Relaxed surfaces of SnTa4O11 (P2/c)

Miller indices refer to the conventional cell with roughly a = 14.9 Å, b = 4.9 Å, c = 5.6 Å, beta = 95.8°. A slab's termination, or an adsorbate's site, needn't be the most stable one. Unless it was free, the lattice is the bulk crystal's, which may come from another functional.

A (100) slab (22 O, 2 Sn and 8 Ta atoms), relaxed in r2SCAN with the first 12 atoms held:
32
Lattice="4.8708 0 0 0 5.5438 0 0 0 28.649" pbc="T T F"
O 4.474 0.935 12.467
O 0.397 3.707 12.467
O 2.217 1.859 13.703
O 2.654 4.631 13.703
Ta 3.684 0.584 14.142
Ta 1.187 3.356 14.142
O 4.543 2.356 14.97
O 0.327 5.128 14.97
O 2.76 0.696 16.071
O 2.111 3.468 16.071
Ta 3.633 2.488 16.89
Ta 1.238 5.26 16.89
O 0.036 0.644 7.414
O 4.835 3.416 7.414
Ta 1.066 2.071 8.248
Ta 3.805 4.842 8.248
O 2.457 0.71 8.397
O 2.414 3.481 8.397
O 0.419 1.95 9.996
O 4.452 4.722 9.996
Sn 1.125 0.053 11.212
Sn 3.746 2.825 11.212
O 0.249 1.217 17.27
O 4.621 3.989 17.27
O 2.949 2.171 18.637
O 1.922 4.943 18.637
O 4.779 0.628 20.414
Ta 3.525 2.103 20.437
O 0.092 3.4 20.414
Ta 1.345 4.875 20.437
O 2.336 0.807 21.226
O 2.534 3.578 21.226
